Relaxed structures from a DFT study of Ru at the coincidence interface of Cu(111) with two sheets of graphene

They can include metastable forms and reference structures, such as a clean host or a free molecule. Learned potentials proposed many of the starting structures, and made any amorphous part.

A periodic cell (Cu107Ru), relaxed in r2SCAN+rVV10:
108
Lattice="10.6787 0 0 0 10.6787 0 0 0 10.6787" pbc="T T T"
Cu 0 0 -0.001
Cu 3.558 -0.001 0.001
Ru 7.119 0 0
Cu 1.78 1.781 0
Cu 5.317 1.8 0.001
Cu 0.005 3.565 -0.001
Cu 3.552 3.566 0.001
Cu 7.118 3.561 0
Cu 1.779 5.339 0
Cu 5.338 5.339 0.001
Cu 8.899 5.339 -0.001
Cu 0.006 7.113 0
Cu 3.554 7.113 0.001
Cu 7.119 7.117 0
Cu 1.779 8.898 0
Cu 5.32 8.877 0.002
Cu 8.92 8.879 0
Cu 1.779 -0.001 1.781
Cu 5.318 -0.001 1.8
Cu 8.917 0.002 1.798
Cu 0.004 1.782 1.782
Cu 3.554 1.782 1.784
Cu 7.114 1.801 1.798
Cu 1.779 3.562 1.782
Cu 5.335 3.565 1.784
Cu 8.9 3.564 1.783
Cu 0 5.339 1.782
Cu 3.556 5.34 1.782
Cu 7.118 5.338 1.781
Cu 1.778 7.118 1.782
Cu 5.336 7.113 1.784
Cu 8.901 7.113 1.783
Cu 0.003 8.897 1.784
Cu 3.554 8.895 1.783
Cu 7.118 8.878 1.8
Cu 0.005 0 3.565
Cu 3.552 -0.001 3.567
Cu 7.117 0 3.559
Cu 1.778 1.782 3.561
Cu 5.335 1.782 3.566
Cu 8.899 1.782 3.564
Cu 0 3.561 3.561
Cu 3.557 3.561 3.561
Cu 7.118 3.565 3.566
Cu 1.779 5.34 3.561
Cu 5.337 5.338 3.563
Cu 8.9 5.339 3.562
Cu 0 7.117 3.561
Cu 3.558 7.117 3.562
Cu 7.118 7.113 3.567
Cu 1.78 8.896 3.563
Cu 5.336 8.896 3.565
Cu 8.9 8.897 3.563
Cu 1.779 0 5.34
Cu 5.338 0 5.34
Cu 8.899 0 5.339
Cu -0.001 1.782 5.338
Cu 3.557 1.782 5.34
Cu 7.118 1.78 5.339
Cu 1.779 3.561 5.339
Cu 5.337 3.559 5.34
Cu 8.9 3.561 5.34
Cu 0 5.34 5.339
Cu 3.558 5.338 5.34
Cu 7.118 5.339 5.34
Cu 1.78 7.117 5.34
Cu 5.337 7.117 5.339
Cu 8.9 7.119 5.339
Cu 0.001 8.896 5.339
Cu 3.559 8.896 5.341
Cu 7.119 8.898 5.34
Cu 0.006 0.001 7.112
Cu 3.553 0 7.114
Cu 7.119 -0.001 7.12
Cu 1.779 1.783 7.116
Cu 5.337 1.781 7.115
Cu 8.901 1.782 7.113
Cu 0 3.561 7.117
Cu 3.558 3.561 7.118
Cu 7.119 3.565 7.112
Cu 1.78 5.338 7.118
Cu 5.337 5.339 7.117
Cu 8.901 5.34 7.116
Cu 0.001 7.117 7.118
Cu 3.558 7.117 7.118
Cu 7.119 7.113 7.113
Cu 1.78 8.896 7.118
Cu 5.338 8.896 7.115
Cu 8.902 8.896 7.113
Cu 1.779 0 8.897
Cu 8.919 0 8.879
Cu 0.005 1.784 8.896
Cu 3.555 1.781 8.895
Cu 7.119 1.8 8.879
Cu 1.781 3.56 8.897
Cu 5.336 3.565 8.896
Cu 8.901 3.565 8.894
Cu 0.003 5.338 8.896
Cu 3.558 5.339 8.897
Cu 7.119 5.34 8.898
Cu 1.779 7.117 8.897
Cu 5.337 7.114 8.896
Cu 8.902 7.114 8.895
Cu 0.005 8.896 8.895
Cu 3.554 8.896 8.896
Cu 7.123 8.878 8.88
Cu 5.32 10.677 8.881
Cu 8.917 1.801 10.677

A periodic cell (Cu108Ru), relaxed in r2SCAN+rVV10:
109
Lattice="10.6787 0 0 0 10.6787 0 0 0 10.6787" pbc="T T T"
Cu 0.075 7.162 0.076
Cu 3.483 7.159 0.074
Ru 1.78 0.04 1.78
Cu 5.409 0.118 1.779
Cu 8.827 0.116 1.779
Cu 3.585 1.849 1.776
Cu 7.118 1.824 1.778
Cu 10.648 1.845 1.779
Cu 5.423 3.541 1.778
Cu 8.81 3.538 1.778
Cu 1.776 3.611 1.778
Cu 3.824 5.242 1.777
Cu 10.404 5.24 1.778
Cu 7.119 5.381 1.778
Cu 1.773 6.071 1.779
Cu 5.368 7.169 1.778
Cu 8.868 7.17 1.779
Cu 1.784 8.16 1.778
Cu 7.116 8.959 1.778
Cu 3.812 9.083 1.778
Cu 10.43 9.08 1.782
Cu 0.074 7.159 3.484
Cu 3.482 7.159 3.482
Cu 3.6 0.09 3.6
Cu 7.118 0.051 3.587
Cu 10.632 0.087 3.602
Cu 1.774 1.848 3.584
Cu 5.363 1.834 3.588
Cu 8.872 1.833 3.589
Cu 3.588 3.58 3.59
Cu 7.118 3.611 3.589
Cu 10.645 3.582 3.59
Cu 5.371 5.392 3.597
Cu 8.861 5.393 3.599
Cu 7.116 7.172 3.566
Cu 5.367 8.948 3.595
Cu 8.867 8.947 3.594
Cu 1.778 5.242 3.829
Cu 1.776 9.081 3.81
Cu 5.326 7.171 5.326
Cu 8.909 7.171 5.328
Cu 5.358 0.048 5.358
Cu 8.876 0.047 5.36
Cu 1.778 0.118 5.407
Cu 3.587 1.833 5.363
Cu 7.117 1.832 5.358
Cu 10.647 1.833 5.364
Cu 1.778 3.54 5.425
Cu 5.355 3.615 5.356
Cu 8.879 3.615 5.357
Cu 3.598 5.392 5.373
Cu 7.117 5.406 5.357
Cu 10.637 5.39 5.374
Cu 1.778 7.17 5.369
Cu 3.592 8.948 5.367
Cu 7.118 8.936 5.355
Cu 10.642 8.947 5.37
Cu 7.118 0.041 7.118
Cu 3.586 0.051 7.116
Cu 10.65 0.051 7.118
Cu 1.778 1.823 7.118
Cu 5.356 1.832 7.115
Cu 8.878 1.83 7.118
Cu 3.589 3.61 7.118
Cu 7.117 3.62 7.117
Cu 10.646 3.608 7.119
Cu 1.778 5.381 7.118
Cu 5.356 5.406 7.117
Cu 8.879 5.405 7.119
Cu 3.566 7.172 7.117
Cu 7.118 7.172 7.118
Cu 10.67 7.171 7.118
Cu 5.354 8.936 7.117
Cu 8.883 8.936 7.119
Cu 1.778 8.96 7.117
Cu 1.78 0.116 8.827
Cu 1.779 3.54 8.81
Cu 5.359 0.049 8.875
Cu 8.878 0.047 8.877
Cu 3.588 1.833 8.87
Cu 7.117 1.831 8.876
Cu 10.648 1.831 8.873
Cu 5.356 3.615 8.877
Cu 8.879 3.614 8.879
Cu 3.598 5.393 8.861
Cu 7.118 5.405 8.879
Cu 10.638 5.392 8.863
Cu 1.778 7.17 8.867
Cu 5.327 7.171 8.909
Cu 8.91 7.172 8.91
Cu 3.595 8.948 8.865
Cu 7.118 8.936 8.882
Cu 10.644 8.947 8.868
Cu 1.779 5.244 10.406
Cu 1.783 9.081 10.426
Cu 3.604 0.088 10.633
Cu 7.117 0.051 10.649
Cu 10.636 0.085 10.636
Cu 1.78 1.846 10.65
Cu 5.363 1.835 10.646
Cu 8.873 1.831 10.646
Cu 3.588 3.582 10.643
Cu 7.119 3.609 10.645
Cu 10.647 3.58 10.645
Cu 5.373 5.39 10.637
Cu 8.864 5.392 10.636
Cu 5.369 8.948 10.64
Cu 8.867 8.948 10.644
Cu 7.118 7.171 10.67

A periodic cell (C52Cu83Ru), relaxed in r2SCAN+rVV10 with the first 38 atoms held:
136
Lattice="7.5521 4.3602 0 -7.5521 4.3602 0 0 0 22.0995" pbc="T T T"
C -0.976 0.972 15.995
C 1.734 1.643 15.992
C 3.09 1.979 15.993
C -0.589 2.314 15.988
C 0.766 2.649 15.987
C -2.912 2.985 15.992
C -1.557 3.321 15.987
C 3.477 3.32 15.992
C -5.236 3.655 15.992
C 4.833 3.656 15.995
C -3.881 3.991 15.993
C 1.154 3.991 15.98
C 2.509 4.326 15.987
C -6.204 4.662 15.993
C -1.17 4.662 15.98
C 0.186 4.997 15.978
C 5.22 4.997 15.995
C -3.493 5.333 15.992
C -2.138 5.668 15.987
C 2.897 5.668 15.988
C 4.252 6.003 15.995
C 0.573 6.339 15.98
C 1.929 6.674 15.987
C -1.75 7.01 15.988
C -0.395 7.345 15.987
C -0.008 8.686 15.992
Cu -1.072 1.363 19.25
Cu 5.219 3.543 19.25
Cu 3.962 5.725 19.25
Cu 1.446 1.365 19.251
Cu -4.851 3.544 19.251
Cu -2.331 3.541 19.253
Cu 0.188 3.544 19.256
Cu 2.705 3.545 19.253
Cu -3.59 5.722 19.251
Cu -1.074 5.722 19.256
Cu 1.443 5.726 19.256
Cu 0.183 7.905 19.253
Cu -2.33 2.094 1.233
Cu 0.187 2.094 1.232
Cu 2.703 2.094 1.233
Cu -6.107 4.274 1.235
Cu -3.589 4.273 1.233
Cu -1.072 4.273 1.232
Cu 1.446 4.274 1.233
Cu 3.963 4.273 1.234
Cu 6.48 4.272 1.232
Cu -2.33 6.453 1.232
Cu 0.187 6.453 1.233
Cu 2.706 6.455 1.233
Cu -1.071 1.365 3.284
Cu 1.443 1.369 3.288
Cu -2.329 3.548 3.286
Cu 0.187 3.548 3.285
Cu 5.222 3.544 3.287
Cu -4.845 3.55 3.287
Cu 2.702 3.55 3.288
Cu -3.591 5.729 3.284
Cu -1.071 5.727 3.285
Cu 1.449 5.73 3.283
Cu 3.967 5.729 3.286
Cu 0.187 7.904 3.288
Cu 0.186 0.636 5.338
Cu -3.589 2.822 5.341
Cu -1.072 2.814 5.334
Cu 1.445 2.823 5.343
Cu 3.958 2.823 5.338
Cu -4.852 5.006 5.338
Cu -2.337 5.005 5.334
Cu 0.194 5.006 5.33
Cu 2.709 5.006 5.338
Cu 5.223 4.996 5.336
Cu -1.072 7.18 5.342
Cu 1.451 7.184 5.338
Cu -2.348 2.071 7.389
Cu 0.202 2.072 7.392
Cu 2.703 2.096 7.388
Cu -6.107 4.276 7.383
Cu -3.619 4.273 7.392
Ru -1.073 4.275 7.449
Cu 1.474 4.275 7.392
Cu 3.962 4.275 7.381
Cu 6.48 4.274 7.385
Cu -2.344 6.479 7.392
Cu 0.2 6.481 7.392
Cu 2.704 6.457 7.387
Cu -1.076 1.367 9.417
Cu 1.458 1.364 9.427
Cu -4.867 3.538 9.428
Cu 2.717 3.537 9.426
Cu 5.223 3.565 9.422
Cu -3.595 5.729 9.423
Cu 1.447 5.73 9.426
Cu 3.943 5.72 9.423
Cu 0.183 7.928 9.426
Cu -2.367 3.531 9.47
Cu 0.213 3.535 9.471
Cu -1.072 5.762 9.471
C 0.343 1.31 12.701
C 1.698 1.647 12.698
C -1.981 1.982 12.702
C -0.626 2.317 12.696
C -4.305 2.653 12.702
C -2.949 2.988 12.696
C 2.085 2.988 12.698
C 3.44 3.324 12.704
C -5.273 3.659 12.698
C -0.238 3.659 12.685
C 1.117 3.994 12.689
C 6.151 3.994 12.709
C -2.562 4.33 12.687
C -1.207 4.665 12.683
C 3.828 4.666 12.709
C -4.886 5.001 12.696
C 5.183 5 12.712
C -3.531 5.337 12.69
C 1.505 5.337 12.691
C 2.86 5.672 12.703
C -0.82 6.007 12.685
C 0.536 6.343 12.69
C -3.144 6.678 12.698
C -1.788 7.014 12.699
C 0.923 7.684 12.698
C -0.045 8.689 12.705
Cu 0.185 0.638 21.285
Cu -3.593 2.817 21.283
Cu -1.075 2.817 21.285
Cu 1.444 2.817 21.285
Cu 3.961 2.817 21.285
Cu -4.851 4.997 21.285
Cu -2.334 4.996 21.286
Cu 0.183 4.997 21.287
Cu 2.702 4.998 21.285
Cu 5.219 4.998 21.284
Cu -1.075 7.178 21.285
Cu 1.442 7.178 21.286

A periodic cell (C52Cu83Ru), relaxed in r2SCAN+rVV10 with the first 38 atoms held:
136
Lattice="7.5521 4.3602 0 -7.5521 4.3602 0 0 0 22.0995" pbc="T T T"
C -0.976 0.972 15.995
C 1.734 1.643 15.992
C 3.09 1.979 15.993
C -0.589 2.314 15.988
C 0.766 2.649 15.987
C -2.912 2.985 15.992
C -1.557 3.321 15.987
C 3.477 3.32 15.992
C -5.236 3.655 15.992
C 4.833 3.656 15.995
C -3.881 3.991 15.993
C 1.154 3.991 15.98
C 2.509 4.326 15.987
C -6.204 4.662 15.993
C -1.17 4.662 15.98
C 0.186 4.997 15.978
C 5.22 4.997 15.995
C -3.493 5.333 15.992
C -2.138 5.668 15.987
C 2.897 5.668 15.988
C 4.252 6.003 15.995
C 0.573 6.339 15.98
C 1.929 6.674 15.987
C -1.75 7.01 15.988
C -0.395 7.345 15.987
C -0.008 8.686 15.992
Cu -1.072 1.363 19.25
Cu 5.219 3.543 19.25
Cu 3.962 5.725 19.25
Cu 1.446 1.365 19.251
Cu -4.851 3.544 19.251
Cu -2.331 3.541 19.253
Cu 0.188 3.544 19.256
Cu 2.705 3.545 19.253
Cu -3.59 5.722 19.251
Cu -1.074 5.722 19.256
Cu 1.443 5.726 19.256
Cu 0.183 7.905 19.253
Cu -2.331 2.09 1.231
Cu 0.187 2.09 1.235
Cu 2.705 2.088 1.232
Cu -6.106 4.27 1.231
Cu -3.589 4.269 1.232
Cu -1.069 4.271 1.233
Cu 1.447 4.271 1.234
Cu 3.963 4.27 1.23
Cu 6.479 4.271 1.232
Cu -2.33 6.449 1.235
Cu 0.188 6.451 1.234
Cu 2.704 6.45 1.231
Cu -1.074 1.365 3.287
Cu 1.446 1.359 3.287
Cu -4.847 3.542 3.283
Cu -2.326 3.544 3.282
Cu 0.192 3.544 3.287
Cu 2.706 3.539 3.283
Cu 5.22 3.544 3.286
Cu -3.588 5.718 3.287
Cu -1.068 5.725 3.287
Cu 1.447 5.723 3.285
Cu 3.963 5.723 3.283
Cu 0.185 7.905 3.283
Cu 0.182 0.637 5.337
Cu -3.582 2.819 5.328
Cu -1.066 2.819 5.337
Cu 1.448 2.81 5.337
Cu 3.963 2.809 5.337
Cu -4.847 4.993 5.341
Cu -2.324 4.996 5.337
Cu 0.189 4.996 5.342
Cu 2.704 4.987 5.332
Cu 5.221 4.996 5.34
Cu -1.076 7.179 5.337
Cu 1.438 7.179 5.332
Cu -2.302 2.087 7.387
Cu 0.188 2.088 7.382
Cu 2.705 2.085 7.387
Cu 1.43 4.243 7.392
Cu 3.978 4.243 7.389
Cu -6.119 4.293 7.391
Cu -3.575 4.292 7.39
Cu -1.07 4.268 7.388
Cu 6.479 4.269 7.384
Cu -2.33 6.446 7.382
Cu 0.157 6.446 7.392
Ru 2.703 6.448 7.445
Cu -1.06 1.351 9.421
Cu 1.447 1.376 9.426
Cu -2.33 3.54 9.423
Cu 0.169 3.532 9.428
Cu 2.704 3.532 9.419
Cu 5.238 3.531 9.421
Cu -3.591 5.734 9.427
Cu -1.086 5.708 9.428
Cu 0.183 7.902 9.419
Cu -4.85 3.571 9.469
Cu 1.416 5.701 9.472
Cu 3.991 5.7 9.463
C 0.346 1.334 12.702
C 1.702 1.67 12.696
C -1.977 2.005 12.708
C -0.622 2.341 12.706
C -4.301 2.677 12.69
C -2.945 3.012 12.699
C 2.089 3.012 12.695
C 3.444 3.347 12.699
C -5.269 3.683 12.684
C -0.235 3.682 12.698
C 1.12 4.018 12.691
C 6.155 4.018 12.709
C -2.558 4.354 12.698
C 7.511 4.353 12.7
C -1.203 4.689 12.698
C 3.832 4.689 12.701
C -4.882 5.025 12.693
C 5.188 5.024 12.711
C -3.527 5.36 12.697
C 1.508 5.36 12.682
C 2.864 5.696 12.69
C -0.816 6.03 12.694
C 0.539 6.366 12.684
C -3.14 6.701 12.702
C -1.784 7.037 12.703
C 0.927 7.707 12.686
Cu 0.184 0.637 21.284
Cu -3.594 2.815 21.283
Cu -1.075 2.815 21.285
Cu 1.444 2.816 21.287
Cu 3.961 2.814 21.284
Cu -4.85 4.995 21.283
Cu -2.334 4.994 21.286
Cu 0.184 4.996 21.287
Cu 2.702 4.996 21.285
Cu 5.219 4.996 21.282
Cu -1.075 7.176 21.286
Cu 1.442 7.176 21.285

A periodic cell (C52Cu83Ru), relaxed in r2SCAN+rVV10 with the first 38 atoms held:
136
Lattice="7.5521 4.3602 0 -7.5521 4.3602 0 0 0 22.0995" pbc="T T T"
C -0.976 0.972 15.995
C 1.734 1.643 15.992
C 3.09 1.979 15.993
C -0.589 2.314 15.988
C 0.766 2.649 15.987
C -2.912 2.985 15.992
C -1.557 3.321 15.987
C 3.477 3.32 15.992
C -5.236 3.655 15.992
C 4.833 3.656 15.995
C -3.881 3.991 15.993
C 1.154 3.991 15.98
C 2.509 4.326 15.987
C -6.204 4.662 15.993
C -1.17 4.662 15.98
C 0.186 4.997 15.978
C 5.22 4.997 15.995
C -3.493 5.333 15.992
C -2.138 5.668 15.987
C 2.897 5.668 15.988
C 4.252 6.003 15.995
C 0.573 6.339 15.98
C 1.929 6.674 15.987
C -1.75 7.01 15.988
C -0.395 7.345 15.987
C -0.008 8.686 15.992
Cu -1.072 1.363 19.25
Cu 5.219 3.543 19.25
Cu 3.962 5.725 19.25
Cu 1.446 1.365 19.251
Cu -4.851 3.544 19.251
Cu -2.331 3.541 19.253
Cu 0.188 3.544 19.256
Cu 2.705 3.545 19.253
Cu -3.59 5.722 19.251
Cu -1.074 5.722 19.256
Cu 1.443 5.726 19.256
Cu 0.183 7.905 19.253
Cu -2.331 2.092 1.232
Cu 0.189 2.092 1.231
Cu 2.707 2.091 1.232
Cu -6.105 4.272 1.231
Cu -3.588 4.272 1.232
Cu -1.071 4.272 1.236
Cu 1.447 4.27 1.234
Cu 3.965 4.271 1.234
Cu 6.483 4.273 1.232
Cu -2.326 6.453 1.233
Cu 0.189 6.453 1.234
Cu 2.705 6.452 1.231
Cu -1.072 1.368 3.283
Cu 1.448 1.365 3.284
Cu -4.846 3.546 3.283
Cu -2.331 3.548 3.288
Cu 0.189 3.542 3.288
Cu 2.708 3.542 3.288
Cu 5.227 3.548 3.286
Cu -3.583 5.727 3.282
Cu -1.066 5.727 3.287
Cu 1.448 5.722 3.284
Cu 3.962 5.727 3.287
Cu 0.19 7.907 3.285
Cu 0.183 0.643 5.332
Cu -3.588 2.82 5.341
Cu -1.074 2.821 5.337
Cu 1.449 2.817 5.342
Cu 3.972 2.82 5.337
Cu -4.838 5.003 5.328
Cu -2.323 5.003 5.338
Cu 0.191 4.993 5.338
Cu 2.706 4.993 5.338
Cu 5.22 5.003 5.336
Cu -1.067 7.18 5.341
Cu 1.448 7.171 5.333
Cu -2.33 2.094 7.384
Cu 0.178 2.118 7.391
Cu 2.723 2.116 7.39
Ru -6.104 4.273 7.445
Cu -3.558 4.272 7.39
Cu -1.069 4.273 7.384
Cu 1.449 4.27 7.388
Cu 3.966 4.271 7.38
Cu 6.455 4.271 7.389
Cu 0.174 6.428 7.393
Cu 2.721 6.429 7.391
Cu -2.325 6.452 7.387
Cu -1.074 1.368 9.415
Cu -2.318 3.534 9.425
Cu 5.212 3.534 9.423
Cu 0.19 3.561 9.426
Cu 2.706 3.559 9.425
Cu -3.582 5.726 9.426
Cu -1.085 5.718 9.429
Cu 1.446 5.719 9.422
Cu 3.979 5.717 9.421
Cu 1.45 1.399 9.47
Cu -4.82 3.528 9.469
Cu 0.161 7.89 9.47
C 0.34 1.321 12.688
C 1.696 1.657 12.682
C -1.983 1.992 12.71
C -0.628 2.328 12.7
C -4.307 2.663 12.695
C -2.951 2.999 12.704
C 2.083 2.999 12.694
C 3.438 3.334 12.703
C -5.275 3.669 12.682
C -0.24 3.669 12.697
C 1.115 4.005 12.696
C 6.149 4.004 12.706
C -2.564 4.34 12.698
C 7.505 4.34 12.69
C -1.209 4.676 12.699
C 3.826 4.676 12.71
C -4.888 5.011 12.682
C 5.181 5.011 12.713
C -3.532 5.347 12.691
C 1.502 5.346 12.693
C 2.858 5.682 12.701
C -0.822 6.017 12.697
C 0.533 6.352 12.69
C -3.146 6.688 12.701
C -1.791 7.023 12.705
C 0.921 7.694 12.683
Cu 0.185 0.637 21.284
Cu -3.592 2.816 21.283
Cu -1.074 2.817 21.286
Cu 1.445 2.816 21.285
Cu 3.962 2.815 21.284
Cu -4.851 4.996 21.284
Cu -2.334 4.996 21.286
Cu 0.185 4.997 21.289
Cu 2.703 4.996 21.285
Cu 5.22 4.996 21.283
Cu -1.074 7.177 21.285
Cu 1.442 7.178 21.285

A periodic cell (C52Cu83Ru), relaxed in r2SCAN+rVV10 with the first 38 atoms held:
136
Lattice="7.5521 4.3602 0 -7.5521 4.3602 0 0 0 22.0995" pbc="T T T"
C -0.976 0.972 15.995
C 1.734 1.643 15.992
C 3.09 1.979 15.993
C -0.589 2.314 15.988
C 0.766 2.649 15.987
C -2.912 2.985 15.992
C -1.557 3.321 15.987
C 3.477 3.32 15.992
C -5.236 3.655 15.992
C 4.833 3.656 15.995
C -3.881 3.991 15.993
C 1.154 3.991 15.98
C 2.509 4.326 15.987
C -6.204 4.662 15.993
C -1.17 4.662 15.98
C 0.186 4.997 15.978
C 5.22 4.997 15.995
C -3.493 5.333 15.992
C -2.138 5.668 15.987
C 2.897 5.668 15.988
C 4.252 6.003 15.995
C 0.573 6.339 15.98
C 1.929 6.674 15.987
C -1.75 7.01 15.988
C -0.395 7.345 15.987
C -0.008 8.686 15.992
Cu -1.072 1.363 19.25
Cu 5.219 3.543 19.25
Cu 3.962 5.725 19.25
Cu 1.446 1.365 19.251
Cu -4.851 3.544 19.251
Cu -2.331 3.541 19.253
Cu 0.188 3.544 19.256
Cu 2.705 3.545 19.253
Cu -3.59 5.722 19.251
Cu -1.074 5.722 19.256
Cu 1.443 5.726 19.256
Cu 0.183 7.905 19.253
Cu -2.328 2.092 1.23
Cu 0.19 2.092 1.232
Cu 2.71 2.094 1.232
Cu -6.104 4.273 1.231
Cu -3.587 4.272 1.235
Cu -1.07 4.27 1.233
Cu 1.449 4.272 1.236
Cu 3.967 4.273 1.232
Cu 6.483 4.273 1.23
Cu -2.327 6.453 1.233
Cu 0.189 6.453 1.232
Cu 2.704 6.453 1.232
Cu -1.068 1.366 3.282
Cu 1.454 1.369 3.281
Cu -4.847 3.549 3.287
Cu -2.327 3.543 3.287
Cu 0.192 3.543 3.288
Cu 2.712 3.549 3.286
Cu 5.227 3.547 3.284
Cu -3.581 5.728 3.286
Cu -1.068 5.723 3.284
Cu 1.446 5.728 3.288
Cu 3.964 5.729 3.282
Cu 0.19 7.907 3.283
Cu 0.199 0.645 5.327
Cu -3.591 2.822 5.337
Cu -1.067 2.819 5.341
Cu 1.457 2.823 5.337
Cu 3.97 2.821 5.341
Cu -4.838 5.005 5.337
Cu -2.325 4.994 5.337
Cu 0.191 4.995 5.338
Cu 2.704 5.005 5.337
Cu 5.219 5.004 5.33
Cu -1.067 7.172 5.332
Cu 1.448 7.182 5.342
Cu -2.339 2.119 7.389
Cu 0.208 2.119 7.389
Cu 2.712 2.095 7.387
Cu -6.073 4.275 7.39
Cu -3.585 4.274 7.382
Cu -1.066 4.272 7.388
Cu 1.451 4.274 7.383
Cu 3.939 4.272 7.388
Ru 6.486 4.274 7.442
Cu -2.341 6.429 7.391
Cu 0.207 6.43 7.392
Cu 2.707 6.456 7.386
Cu 1.455 1.371 9.425
Cu -4.832 3.536 9.426
Cu 2.696 3.535 9.426
Cu -2.327 3.563 9.424
Cu 0.189 3.564 9.427
Cu -3.6 5.719 9.428
Cu -1.068 5.723 9.422
Cu 1.465 5.72 9.426
Cu 3.962 5.726 9.415
Cu -1.067 1.403 9.461
Cu 5.198 3.529 9.465
Cu 0.222 7.895 9.466
C 0.334 1.322 12.693
C 1.689 1.657 12.692
C -1.99 1.993 12.703
C -0.634 2.328 12.697
C -4.313 2.664 12.702
C -2.958 2.999 12.703
C 2.076 2.999 12.697
C 3.431 3.335 12.703
C -5.281 3.67 12.695
C -0.247 3.67 12.695
C 1.108 4.005 12.696
C 6.143 4.005 12.699
C -2.571 4.341 12.698
C 7.498 4.34 12.693
C -1.215 4.676 12.695
C 3.819 4.676 12.706
C -4.894 5.011 12.695
C 5.175 5.011 12.706
C -3.539 5.347 12.697
C 1.496 5.347 12.695
C 2.851 5.683 12.703
C -0.828 6.017 12.69
C 0.527 6.353 12.69
C -3.153 6.688 12.699
C -1.797 7.024 12.695
C 0.915 7.694 12.689
Cu 0.184 0.637 21.283
Cu -3.592 2.817 21.284
Cu -1.073 2.816 21.284
Cu 1.445 2.816 21.286
Cu 3.962 2.816 21.283
Cu -4.85 4.997 21.284
Cu -2.333 4.996 21.286
Cu 0.186 4.997 21.288
Cu 2.703 4.997 21.286
Cu 5.22 4.996 21.282
Cu -1.074 7.178 21.285
Cu 1.443 7.178 21.285

A periodic cell (C52Cu83Ru, net moment 0.5 μB), relaxed in r2SCAN+rVV10 with the first 38 atoms held:
136
Lattice="7.5521 4.3602 0 -7.5521 4.3602 0 0 0 22.0995" pbc="T T T"
C -0.976 0.972 15.995
C 1.734 1.643 15.992
C 3.09 1.979 15.993
C -0.589 2.314 15.988
C 0.766 2.649 15.987
C -2.912 2.985 15.992
C -1.557 3.321 15.987
C 3.477 3.32 15.992
C -5.236 3.655 15.992
C 4.833 3.656 15.995
C -3.881 3.991 15.993
C 1.154 3.991 15.98
C 2.509 4.326 15.987
C -6.204 4.662 15.993
C -1.17 4.662 15.98
C 0.186 4.997 15.978
C 5.22 4.997 15.995
C -3.493 5.333 15.992
C -2.138 5.668 15.987
C 2.897 5.668 15.988
C 4.252 6.003 15.995
C 0.573 6.339 15.98
C 1.929 6.674 15.987
C -1.75 7.01 15.988
C -0.395 7.345 15.987
C -0.008 8.686 15.992
Cu -1.072 1.363 19.25
Cu 5.219 3.543 19.25
Cu 3.962 5.725 19.25
Cu 1.446 1.365 19.251
Cu -4.851 3.544 19.251
Cu -2.331 3.541 19.253
Cu 0.188 3.544 19.256
Cu 2.705 3.545 19.253
Cu -3.59 5.722 19.251
Cu -1.074 5.722 19.256
Cu 1.443 5.726 19.256
Cu 0.183 7.905 19.253
Cu -2.33 2.093 1.232
Cu 0.189 2.094 1.234
Cu 2.707 2.091 1.233
Cu -6.106 4.274 1.232
Cu -3.587 4.273 1.232
Cu -1.07 4.272 1.235
Cu 1.447 4.272 1.234
Cu 3.966 4.272 1.233
Cu 6.482 4.272 1.233
Cu -2.329 6.453 1.234
Cu 0.19 6.454 1.234
Cu 2.706 6.452 1.232
Cu -1.072 1.367 3.284
Cu 1.445 1.367 3.285
Cu -4.847 3.546 3.279
Cu -2.328 3.546 3.285
Cu 0.189 3.546 3.291
Cu 2.706 3.543 3.285
Cu 5.223 3.546 3.29
Cu -3.586 5.726 3.285
Cu -1.068 5.727 3.286
Cu 1.447 5.724 3.286
Cu 3.964 5.723 3.284
Cu 0.186 7.908 3.285
Cu 0.188 0.642 5.34
Cu -3.586 2.818 5.328
Cu -1.072 2.821 5.344
Cu 1.449 2.817 5.345
Cu 3.966 2.816 5.344
Cu -4.846 5.001 5.328
Cu -2.326 5 5.34
Cu 0.192 5.002 5.346
Cu 2.707 4.997 5.34
Cu 5.222 5.001 5.343
Cu -1.066 7.181 5.345
Cu 1.445 7.179 5.329
Cu -2.333 2.097 7.39
Cu 0.189 2.094 7.39
Cu 2.709 2.087 7.393
Cu -6.105 4.275 7.373
Cu -3.585 4.274 7.373
Cu -1.068 4.275 7.393
Cu 1.45 4.272 7.393
Cu 3.965 4.271 7.389
Cu 6.483 4.276 7.389
Cu -2.325 6.452 7.391
Cu 0.195 6.456 7.396
Cu 2.706 6.452 7.374
Cu -1.078 1.372 9.423
Cu 1.433 1.381 9.441
Cu 0.187 3.546 9.423
Cu 2.707 3.536 9.428
Cu 5.224 3.545 9.417
Cu -2.311 3.554 9.44
Cu -3.571 5.739 9.443
Cu -1.063 5.729 9.432
Cu 1.441 5.705 9.444
Cu 3.969 5.705 9.435
Cu 0.167 7.913 9.441
Ru -4.848 3.545 9.451
C -5.244 3.687 12.634
C 0.372 1.338 12.685
C 1.727 1.674 12.675
C -1.951 2.01 12.696
C -0.596 2.345 12.696
C -4.274 2.68 12.651
C -2.918 3.016 12.682
C 2.115 3.016 12.683
C 3.47 3.351 12.686
C -0.209 3.686 12.693
C 1.146 4.022 12.688
C 6.181 4.022 12.695
C -2.532 4.357 12.691
C 7.537 4.357 12.684
C -1.177 4.693 12.696
C 3.857 4.693 12.689
C -4.856 5.03 12.657
C 5.213 5.029 12.695
C -3.5 5.364 12.681
C 1.534 5.364 12.682
C 2.889 5.699 12.676
C -0.79 6.034 12.691
C 0.565 6.37 12.681
C -3.114 6.705 12.69
C -1.758 7.041 12.694
C 0.951 7.711 12.662
Cu 0.184 0.637 21.284
Cu -3.592 2.816 21.283
Cu -1.075 2.816 21.285
Cu 1.444 2.816 21.286
Cu 3.961 2.816 21.284
Cu -4.851 4.997 21.283
Cu -2.334 4.996 21.286
Cu 0.184 4.996 21.288
Cu 2.702 4.997 21.285
Cu 5.219 4.996 21.283
Cu -1.075 7.177 21.285
Cu 1.442 7.177 21.285
